Relaxed structures: F-43m ZnSe(110) on Fd-3m Si(110)

1 cell of ZnSe(110) on 1 of Si(110), with [1-10] along [1-10]; the film is strained by −3.8% and −3.8% in the plane and +3.1% along its normal. The learned potential PET-MAD placed the film on the substrate, for up to three pairs of terminations. DFT then relaxed up to 6 Å on each side of the interface, with the rest of the substrate held and the rest of the film rigid, and the same atoms of each slab alone.

The strained slab of F-43m ZnSe(110) alone (10 Se and 10 Zn atoms), relaxed in r2SCAN+rVV10:
20
Lattice="3.8403 0 0 0 5.431 0 0 0 32" pbc="T T F"
Se 1.913 4.894 6.545
Zn 3.831 0.625 7.221
Zn 1.917 3.782 8.699
Se 3.837 2.335 8.854
Se 1.917 5.019 10.834
Zn 3.838 1.022 10.896
Se 3.836 2.33 12.915
Zn 1.916 3.757 12.915
Zn 3.836 1.042 14.972
Se 1.916 5.046 14.972
Se 3.836 2.33 17.028
Zn 1.916 3.757 17.028
Zn 3.836 1.042 19.085
Se 1.916 5.046 19.085
Zn 1.917 3.739 21.103
Se 3.837 2.303 21.167
Se 1.915 5.053 23.145
Zn 3.837 1.068 23.302
Zn 1.911 3.345 24.778
Se 3.833 2.181 25.455
